Relaxed structures: I-42d CdSnP2(100) on Fd-3m Ge(100)

1 cell of CdSnP2(100) on 4 of Ge(100), with [010] along [001]; the film is strained by −2.1% and −4.3% in the plane and +3.8% along its normal. The learned potential PET-MAD placed the film on the substrate, for up to three pairs of terminations. DFT then relaxed up to 6 Å on each side of the interface, with the rest of the substrate held and the rest of the film rigid, and the same atoms of each slab alone.

The interface (16 Cd, 64 Ge, 8 H, 32 P and 16 Sn atoms), relaxed in r2SCAN+rVV10:
136
Lattice="4.0008 4.0008 0 -8.0016 8.0016 0 0 0 60.48" pbc="T T F"
H -1.188 2.007 6.531
H 1.194 2.016 6.526
H -5.189 6.008 6.531
H -2.807 6.016 6.526
H -1.188 6.008 6.531
H 1.194 6.016 6.526
H -5.189 10.009 6.531
H -2.807 10.017 6.526
Ge 0.005 2.009 7.47
Ge -3.996 6.01 7.47
Ge 0.005 6.01 7.47
Ge -3.996 10.011 7.47
Ge 0.003 0.008 8.848
Ge -3.997 4.009 8.848
Ge 0.003 4.009 8.848
Ge -3.997 8.01 8.848
Ge -1.997 4.005 10.257
Ge 2.004 4.005 10.257
Ge -5.998 8.006 10.257
Ge -1.997 8.006 10.257
Ge -2 2.005 11.678
Ge 2.001 2.005 11.678
Ge -6 6.005 11.678
Ge -2 6.005 11.678
Ge 0 2 13.094
Ge -4.001 6.001 13.094
Ge 0 6.001 13.094
Ge -4.001 10.002 13.094
Ge 0 0 14.509
Ge -4.001 4.001 14.509
Ge 0 4.001 14.509
Ge -4.001 8.002 14.509
Ge -2 4.001 15.923
Ge 2 4.001 15.923
Ge -6.001 8.002 15.923
Ge -2 8.002 15.923
Ge -2 2 17.338
Ge 2 2 17.338
Ge -6.001 6.001 17.338
Ge -2 6.001 17.338
Ge 0 2 18.752
Ge -4.001 6.001 18.752
Ge 0 6.001 18.752
Ge -4.001 10.002 18.752
Ge 0 0 20.167
Ge -4.001 4.001 20.167
Ge 0 4.001 20.167
Ge -4.001 8.002 20.167
Ge -2 4.001 21.581
Ge 2 4.001 21.581
Ge -6.001 8.002 21.581
Ge -2 8.002 21.581
Ge -2 2 22.996
Ge 2 2 22.996
Ge -6.001 6.001 22.996
Ge -2 6.001 22.996
Ge -0.012 1.974 24.408
Ge -3.989 6.013 24.402
Ge 0.01 5.984 24.411
Ge -4.011 10.017 24.414
Ge -3.945 4.004 25.791
Ge 0.028 3.968 25.813
Ge -4.033 8.013 25.814
Ge 3.959 3.997 25.864
Ge -1.97 8.116 27.128
Ge -1.944 3.935 27.24
Ge 1.955 3.89 27.326
Ge -6.042 8.07 27.265
Ge -2 6.082 28.442
Ge -1.886 1.935 28.705
Ge -2.092 10.04 28.655
Ge -5.974 9.929 28.895
P -3.972 6.411 29.709
P -0.012 6.244 29.8
Cd -3.898 9.019 30.6
Cd -0.06 1.196 30.728
Sn 0.017 4.079 31.165
Sn -3.958 4.439 31.248
P -5.956 8.637 32.349
P 2.112 4.591 32.492
P -2.121 8.627 32.478
P -1.953 4.574 32.662
Sn 2.06 2.581 33.979
Sn -5.956 6.662 33.968
Cd -1.987 2.52 34.093
Cd -1.962 6.659 34.066
P 0.058 2.601 35.55
P -3.978 6.586 35.549
P -3.961 10.594 35.48
P 0.04 6.594 35.616
Cd 0.057 0.57 37.086
Sn -3.973 4.609 37.079
Sn 0.05 4.581 37.079
Cd -3.975 8.614 37.086
P -1.961 4.593 38.548
P 2.023 4.586 38.617
P -1.942 8.602 38.618
P -5.961 8.594 38.684
Sn 2.029 2.609 40.147
Sn -5.951 6.581 40.147
Cd -1.975 2.613 40.153
Cd -1.944 6.571 40.153
P -3.961 10.594 41.616
P 0.058 2.601 41.685
P -3.978 6.586 41.685
P 0.04 6.594 41.752
Cd 0.057 0.57 43.221
Sn -3.973 4.609 43.214
Sn 0.05 4.581 43.215
Cd -3.975 8.614 43.221
P -1.961 4.593 44.684
P 2.023 4.586 44.753
P -5.961 8.594 44.82
P -1.942 8.602 44.753
Cd -1.975 2.613 46.289
Sn 2.029 2.609 46.282
Sn -5.951 6.581 46.283
Cd -1.944 6.571 46.289
P 0.058 2.601 47.821
P -3.978 6.586 47.82
P -3.961 10.594 47.751
P 0.04 6.594 47.887
Sn 0.025 4.587 49.347
Cd -3.901 8.64 49.294
Cd 0.021 0.561 49.376
Sn -4.008 4.582 49.378
P -5.878 8.639 50.786
P 1.944 4.51 50.897
P -1.974 4.573 50.912
P -1.954 8.813 50.937
Cd -2.741 6.721 52.041
Cd -1.359 2.487 52.26
Sn 2.217 2.521 52.429
Sn -5.573 6.833 52.482
P -3.728 11.445 53.88
P 0.298 1.637 53.973

The strained slab of I-42d CdSnP2(100) alone (16 Cd, 32 P and 16 Sn atoms), relaxed in r2SCAN+rVV10:
64
Lattice="4.0008 4.0008 0 -8.0016 8.0016 0 0 0 38.4" pbc="T T F"
P -2.986 6.29 6.918
P -0.768 6.33 7.016
Sn -0.185 4.177 8.425
Sn -3.871 4.379 8.486
Cd -3.832 7.922 8.647
Cd -0.074 1.355 8.815
P 1.854 4.543 9.938
P -5.926 8.576 9.95
P -1.865 8.658 10.002
P -1.993 4.458 10.121
Sn 2.075 2.596 11.495
Sn -5.955 6.594 11.526
Cd -1.921 6.575 11.503
Cd -1.984 2.463 11.593
P -3.948 10.56 12.992
P 0.071 2.567 13.061
P -3.966 6.552 13.061
P 0.053 6.559 13.128
Cd 0.069 0.536 14.597
Sn 0.063 4.546 14.591
Sn -3.96 4.575 14.591
Cd -3.962 8.58 14.597
P -1.948 4.558 16.06
P 2.036 4.552 16.129
P -1.929 8.568 16.129
P -5.948 8.56 16.196
Cd -1.962 2.579 17.665
Sn 2.041 2.574 17.658
Sn -5.938 6.547 17.659
Cd -1.931 6.537 17.665
P -3.948 10.56 19.128
P 0.071 2.567 19.197
P -3.966 6.552 19.197
P 0.053 6.559 19.264
Cd 0.069 0.536 20.733
Sn 0.063 4.546 20.727
Sn -3.96 4.575 20.726
Cd -3.962 8.58 20.733
P -1.948 4.558 22.195
P 2.036 4.552 22.264
P -5.948 8.56 22.331
P -1.929 8.568 22.265
Cd -1.962 2.579 23.801
Sn 2.041 2.574 23.794
Sn -5.938 6.547 23.794
Cd -1.931 6.537 23.801
P 0.071 2.567 25.333
P -3.966 6.552 25.332
P -3.948 10.56 25.263
P 0.053 6.559 25.399
Cd -3.888 8.605 26.806
Cd 0.034 0.526 26.887
Sn -3.995 4.547 26.89
Sn 0.037 4.553 26.858
P -5.865 8.605 28.297
P -1.961 4.539 28.423
P 1.957 4.476 28.409
P -1.942 8.779 28.449
Cd -2.729 6.687 29.553
Cd -1.346 2.453 29.771
Sn 2.23 2.486 29.94
Sn -5.56 6.798 29.994
P -3.715 11.41 31.391
P 0.31 1.603 31.485
